Relaxed surfaces of IrCr7Nb8O32 (P-1)

Miller indices refer to the conventional cell with roughly a = 12.3 Å, b = 12.9 Å, c = 5.5 Å, alpha = 54.2°, beta = 56.1°, gamma = 90.0°. A slab's termination, or an adsorbate's site, needn't be the most stable one. Unless it was free, the lattice is the bulk crystal's, which may come from another functional.

A (001) slab with NH3 added as an adsorbate (21 Cr, 3 H, 3 Ir, 1 N, 24 Nb and 96 O atoms, net moment 9 μB), relaxed in r2SCAN+U with the first 48 atoms held:
148
Lattice="12.298 0 0 0.0019 12.9247 0 0 0 23.7594" pbc="T T F"
O 2.964 0.034 6.109
O 6.139 0.001 6.103
O 3.106 6.437 6.096
O 0.126 6.473 6.097
O 6.283 6.47 6.085
O 9.264 6.481 6.082
O 9.116 12.91 6.105
O 12.283 12.916 6.1
Nb 4.458 0.003 7.229
O 4.692 1.999 7.227
O 10.746 1.996 7.202
O 4.677 4.467 7.213
O 10.743 4.466 7.201
Nb 4.789 6.475 7.195
Nb 10.939 6.47 7.217
O 4.616 8.476 7.194
O 10.769 8.47 7.206
O 4.624 10.926 7.207
O 10.775 10.914 7.201
Nb 10.607 12.915 7.228
Nb 1.719 6.464 7.322
Nb 7.88 6.474 7.298
Nb 1.373 12.915 7.316
Nb 7.53 12.92 7.319
O 1.469 1.992 7.426
O 7.711 2.001 7.415
O 1.453 4.473 7.415
O 7.71 4.467 7.389
O 1.547 8.466 7.4
O 7.695 8.475 7.388
O 1.551 10.914 7.396
O 7.698 10.917 7.41
Ir 3.091 3.235 7.452
Cr 6.168 3.238 7.483
Cr 9.254 3.232 7.477
Cr 12.222 3.23 7.475
Cr 3.115 9.696 7.468
Cr 6.13 9.696 7.473
Cr 9.265 9.695 7.469
Cr 12.278 9.69 7.472
O 3.158 6.455 8.643
O 6.085 6.481 8.631
O 9.305 6.47 8.641
O 12.223 12.908 8.649
O 3.163 0.007 8.654
O 12.219 6.471 8.653
O 6.092 12.916 8.651
O 9.318 12.916 8.657
O 3.231 3.221 9.388
O 6.053 3.244 9.388
O 9.356 3.226 9.386
O 12.178 3.225 9.377
O 3.209 9.691 9.364
O 6.046 9.674 9.379
O 9.354 9.689 9.379
O 12.19 9.694 9.374
Nb 1.531 3.222 10.377
Nb 7.696 3.215 10.398
Nb 1.568 9.692 10.369
Nb 7.697 9.703 10.403
O 1.553 1.284 10.534
O 1.544 5.164 10.53
O 7.743 5.169 10.538
O 1.542 7.747 10.541
O 7.738 7.746 10.541
O 1.55 11.634 10.539
O 7.702 11.641 10.547
O 7.703 1.281 10.551
Cr 0.01 6.458 10.634
Cr 3.07 6.455 10.629
Ir 6.16 6.457 10.633
Cr 9.263 6.461 10.632
Cr 0.011 12.921 10.634
Cr 3.091 12.92 10.629
Cr 6.16 12.92 10.631
Cr 9.246 12.92 10.633
O 4.632 1.281 10.729
O 10.776 1.288 10.731
O 4.595 5.164 10.739
O 10.785 5.165 10.732
O 4.584 7.746 10.737
O 10.784 7.751 10.74
O 4.625 11.637 10.723
O 10.777 11.634 10.736
Nb 4.622 3.213 10.91
Nb 10.766 3.225 10.905
Nb 4.653 9.7 10.909
Nb 10.79 9.694 10.894
O 0.134 3.223 11.911
O 2.969 3.227 11.916
O 6.282 3.244 11.92
O 9.125 3.226 11.931
O 0.139 9.691 11.906
O 2.97 9.693 11.892
O 6.271 9.677 11.916
O 9.108 9.699 11.917
O 0.067 0.014 12.618
O 3.038 0.005 12.607
O 6.205 0.005 12.611
O 0.078 6.438 12.615
O 3.049 6.434 12.618
O 6.227 6.428 12.637
O 9.206 6.455 12.626
O 9.204 12.917 12.612
Cr 0.045 3.226 13.818
Cr 3.074 3.222 13.82
Cr 6.191 3.218 13.826
Cr 9.215 3.219 13.835
Cr 0.102 9.686 13.81
Cr 3.071 9.685 13.787
O 4.631 1.994 13.915
O 10.779 2.003 13.932
O 4.639 4.446 13.942
O 10.784 4.451 13.928
O 4.59 8.44 13.895
O 10.888 8.438 13.932
Cr 6.151 9.676 13.937
Ir 9.267 9.68 13.874
O 4.589 10.926 13.898
O 10.869 10.93 13.921
Nb 1.737 0.005 14.03
Nb 10.97 0.009 13.991
Nb 1.381 6.443 14.04
Nb 4.441 6.448 13.975
Nb 10.605 6.445 13.979
O 7.691 8.434 14.039
O 7.666 10.931 14.034
Nb 4.812 12.914 13.968
Nb 7.889 12.905 14.017
O 1.555 2.002 14.06
O 7.701 1.985 14.068
O 1.562 4.448 14.063
O 7.709 4.443 14.093
Nb 7.536 6.446 14.062
O 1.583 8.444 14.052
O 1.579 10.927 14.056
O 0.076 0.009 15.186
O 3.197 0.011 15.177
O 3.049 6.439 15.188
O 12.222 6.437 15.185
O 6.058 6.503 15.201
O 9.206 6.471 15.19
O 6.206 12.884 15.177
O 9.353 12.891 15.171
N 6.078 9.609 16.016
H 6.001 8.633 16.294
H 6.928 9.997 16.409
H 5.299 10.132 16.401

A (001) slab with NH3 added as an adsorbate (21 Cr, 3 H, 3 Ir, 1 N, 24 Nb and 96 O atoms, net moment 9 μB), relaxed in r2SCAN+U with the first 48 atoms held:
148
Lattice="12.298 0 0 0.0019 12.9247 0 0 0 23.7594" pbc="T T F"
O 2.964 0.034 6.109
O 6.139 0.001 6.103
O 3.106 6.437 6.096
O 0.126 6.473 6.097
O 6.283 6.47 6.085
O 9.264 6.481 6.082
O 9.116 12.91 6.105
O 12.283 12.916 6.1
Nb 4.458 0.003 7.229
O 4.692 1.999 7.227
O 10.746 1.996 7.202
O 4.677 4.467 7.213
O 10.743 4.466 7.201
Nb 4.789 6.475 7.195
Nb 10.939 6.47 7.217
O 4.616 8.476 7.194
O 10.769 8.47 7.206
O 4.624 10.926 7.207
O 10.775 10.914 7.201
Nb 10.607 12.915 7.228
Nb 1.719 6.464 7.322
Nb 7.88 6.474 7.298
Nb 1.373 12.915 7.316
Nb 7.53 12.92 7.319
O 1.469 1.992 7.426
O 7.711 2.001 7.415
O 1.453 4.473 7.415
O 7.71 4.467 7.389
O 1.547 8.466 7.4
O 7.695 8.475 7.388
O 1.551 10.914 7.396
O 7.698 10.917 7.41
Ir 3.091 3.235 7.452
Cr 6.168 3.238 7.483
Cr 9.254 3.232 7.477
Cr 12.222 3.23 7.475
Cr 3.115 9.696 7.468
Cr 6.13 9.696 7.473
Cr 9.265 9.695 7.469
Cr 12.278 9.69 7.472
O 3.158 6.455 8.643
O 6.085 6.481 8.631
O 9.305 6.47 8.641
O 12.223 12.908 8.649
O 3.163 0.007 8.654
O 12.219 6.471 8.653
O 6.092 12.916 8.651
O 9.318 12.916 8.657
O 3.236 3.222 9.379
O 6.055 3.245 9.39
O 9.359 3.225 9.384
O 12.177 3.221 9.377
O 3.194 9.692 9.365
O 6.044 9.675 9.373
O 9.36 9.693 9.373
O 12.184 9.694 9.373
Nb 1.536 3.223 10.369
Nb 7.703 3.215 10.395
Nb 1.533 9.693 10.375
Nb 7.709 9.702 10.396
O 1.551 1.284 10.533
O 1.543 5.164 10.532
O 7.74 5.168 10.536
O 1.545 7.748 10.545
O 7.734 7.747 10.535
O 1.555 11.636 10.541
O 7.697 11.64 10.545
O 7.702 1.28 10.554
Cr 0.01 6.461 10.632
Cr 3.071 6.455 10.636
Ir 6.16 6.457 10.634
Cr 9.262 6.461 10.629
Cr 0.011 12.918 10.631
Cr 3.092 12.923 10.632
Cr 6.161 12.918 10.633
Cr 9.246 12.917 10.635
O 4.632 1.281 10.732
O 10.774 1.285 10.735
O 4.592 5.164 10.743
O 10.784 5.165 10.731
O 4.588 7.747 10.735
O 10.786 7.75 10.74
O 4.626 11.639 10.721
O 10.779 11.635 10.737
Nb 4.631 3.214 10.91
Nb 10.771 3.225 10.906
Nb 4.619 9.701 10.872
Nb 10.75 9.693 10.919
O 0.136 3.223 11.909
O 2.968 3.224 11.904
O 6.287 3.244 11.922
O 9.127 3.226 11.927
O 0.129 9.698 11.902
O 2.973 9.693 11.901
O 6.261 9.675 11.898
O 9.099 9.697 11.908
O 0.065 0.006 12.618
O 3.039 0.005 12.61
O 0.071 6.447 12.617
O 3.057 6.441 12.627
O 6.224 6.436 12.639
O 9.197 6.458 12.624
O 6.209 12.916 12.62
O 9.198 12.906 12.619
Cr 0.041 3.229 13.816
Cr 3.07 3.223 13.807
Cr 6.193 3.222 13.826
Cr 9.222 3.224 13.831
Cr 0.104 9.688 13.8
Cr 3.08 9.686 13.804
Cr 6.143 9.68 13.796
O 4.63 1.999 13.903
O 10.775 2 13.934
O 4.632 4.443 13.929
O 10.781 4.459 13.926
O 4.613 8.445 13.929
O 10.89 8.441 13.919
O 4.61 10.923 13.915
O 10.872 10.928 13.939
Nb 1.737 0.006 14.03
Nb 10.971 0 13.984
Nb 1.376 6.446 14.043
Nb 4.438 6.443 14.002
Nb 10.602 6.464 13.959
Ir 9.241 9.687 13.966
Nb 4.812 12.923 13.985
Nb 7.884 12.91 14.025
O 1.553 2.002 14.054
O 7.707 1.984 14.064
O 7.717 4.446 14.093
O 1.56 4.45 14.052
Nb 7.523 6.449 14.065
O 1.586 8.446 14.055
O 7.626 8.446 14.076
O 1.582 10.927 14.057
O 7.611 10.924 14.088
O 0.075 0.013 15.186
O 3.198 0.012 15.179
O 6.206 0.011 15.186
O 3.038 6.437 15.2
O 6.05 6.434 15.2
O 12.22 6.438 15.186
O 9.208 6.524 15.193
O 9.35 12.863 15.181
N 9.313 9.667 15.997
H 9.377 8.707 16.334
H 10.105 10.205 16.342
H 8.471 10.095 16.377

A (001) slab (21 Cr, 3 Ir, 24 Nb and 96 O atoms, net moment 9 μB), relaxed in r2SCAN+U with the first 48 atoms held:
144
Lattice="12.298 0 0 0.0019 12.9247 0 0 0 23.7594" pbc="T T F"
O 2.964 0.034 6.109
O 6.139 0.001 6.103
O 3.106 6.437 6.096
O 0.126 6.473 6.097
O 6.283 6.47 6.085
O 9.264 6.481 6.082
O 9.116 12.91 6.105
O 12.283 12.916 6.1
Nb 4.458 0.003 7.229
O 4.692 1.999 7.227
O 10.746 1.996 7.202
O 4.677 4.467 7.213
O 10.743 4.466 7.201
Nb 4.789 6.475 7.195
Nb 10.939 6.47 7.217
O 4.616 8.476 7.194
O 10.769 8.47 7.206
O 4.624 10.926 7.207
O 10.775 10.914 7.201
Nb 10.607 12.915 7.228
Nb 1.719 6.464 7.322
Nb 7.88 6.474 7.298
Nb 1.373 12.915 7.316
Nb 7.53 12.92 7.319
O 1.469 1.992 7.426
O 7.711 2.001 7.415
O 1.453 4.473 7.415
O 7.71 4.467 7.389
O 1.547 8.466 7.4
O 7.695 8.475 7.388
O 1.551 10.914 7.396
O 7.698 10.917 7.41
Ir 3.091 3.235 7.452
Cr 6.168 3.238 7.483
Cr 9.254 3.232 7.477
Cr 12.222 3.23 7.475
Cr 3.115 9.696 7.468
Cr 6.13 9.696 7.473
Cr 9.265 9.695 7.469
Cr 12.278 9.69 7.472
O 3.158 6.455 8.643
O 6.085 6.481 8.631
O 9.305 6.47 8.641
O 12.223 12.908 8.649
O 3.163 0.007 8.654
O 12.219 6.471 8.653
O 6.092 12.916 8.651
O 9.318 12.916 8.657
O 3.234 3.224 9.388
O 6.053 3.246 9.389
O 9.358 3.227 9.384
O 12.178 3.225 9.377
O 3.202 9.692 9.367
O 6.041 9.675 9.374
O 9.357 9.691 9.381
O 12.183 9.696 9.376
Nb 1.534 3.224 10.374
Nb 7.7 3.217 10.394
Nb 1.545 9.693 10.373
Nb 7.695 9.703 10.383
O 1.552 1.284 10.533
O 1.545 5.166 10.532
O 7.741 5.17 10.537
O 1.545 7.75 10.54
O 7.738 7.75 10.534
O 1.553 11.634 10.539
O 7.7 11.638 10.544
O 7.702 1.281 10.551
Cr 0.011 6.46 10.632
Cr 3.073 6.456 10.636
Ir 6.163 6.46 10.635
Cr 9.263 6.462 10.632
Cr 0.01 12.921 10.633
Cr 3.092 12.923 10.632
Cr 6.161 12.921 10.634
Cr 9.245 12.921 10.636
O 4.632 1.282 10.73
O 10.775 1.287 10.732
O 4.595 5.167 10.742
O 10.784 5.166 10.731
O 4.591 7.751 10.738
O 10.783 7.755 10.739
O 4.627 11.636 10.722
O 10.775 11.632 10.738
Nb 4.626 3.215 10.914
Nb 10.769 3.226 10.906
Nb 4.617 9.702 10.89
Nb 10.777 9.695 10.913
O 0.136 3.224 11.908
O 2.968 3.228 11.91
O 6.286 3.244 11.919
O 9.125 3.227 11.925
O 0.138 9.692 11.907
O 2.967 9.693 11.904
O 6.267 9.673 11.901
O 9.098 9.694 11.927
O 0.068 0.009 12.613
O 3.039 0.003 12.604
O 0.076 6.448 12.609
O 3.056 6.445 12.621
O 6.226 6.441 12.636
O 9.2 6.465 12.622
O 6.203 12.921 12.613
O 9.195 12.911 12.613
Cr 0.041 3.229 13.816
Cr 3.068 3.224 13.815
Cr 6.188 3.222 13.824
Cr 9.218 3.223 13.828
Cr 0.093 9.689 13.814
Cr 3.075 9.686 13.81
Cr 6.146 9.679 13.807
O 4.627 1.999 13.903
O 10.775 2.003 13.922
O 4.631 4.445 13.928
O 10.78 4.455 13.917
O 4.612 8.449 13.925
O 10.868 8.448 13.914
Ir 9.234 9.685 13.885
O 4.611 10.919 13.904
O 10.853 10.929 13.903
Nb 1.724 0.004 14.022
Nb 10.957 0.005 13.984
Nb 1.381 6.449 14.032
Nb 4.444 6.445 13.999
Nb 10.603 6.455 13.973
Nb 4.801 12.923 13.98
Nb 7.874 12.916 14.026
O 1.551 2.002 14.054
O 7.702 1.988 14.056
O 7.71 4.444 14.081
O 1.557 4.452 14.053
Nb 7.531 6.441 14.068
O 1.579 8.45 14.056
O 7.643 8.453 14.07
O 1.577 10.926 14.054
O 7.626 10.925 14.054
O 0.069 0.005 15.175
O 3.194 0.009 15.166
O 6.205 0 15.173
O 3.04 6.44 15.19
O 6.053 6.445 15.192
O 12.217 6.445 15.172
O 9.203 6.481 15.182
O 9.348 12.886 15.166
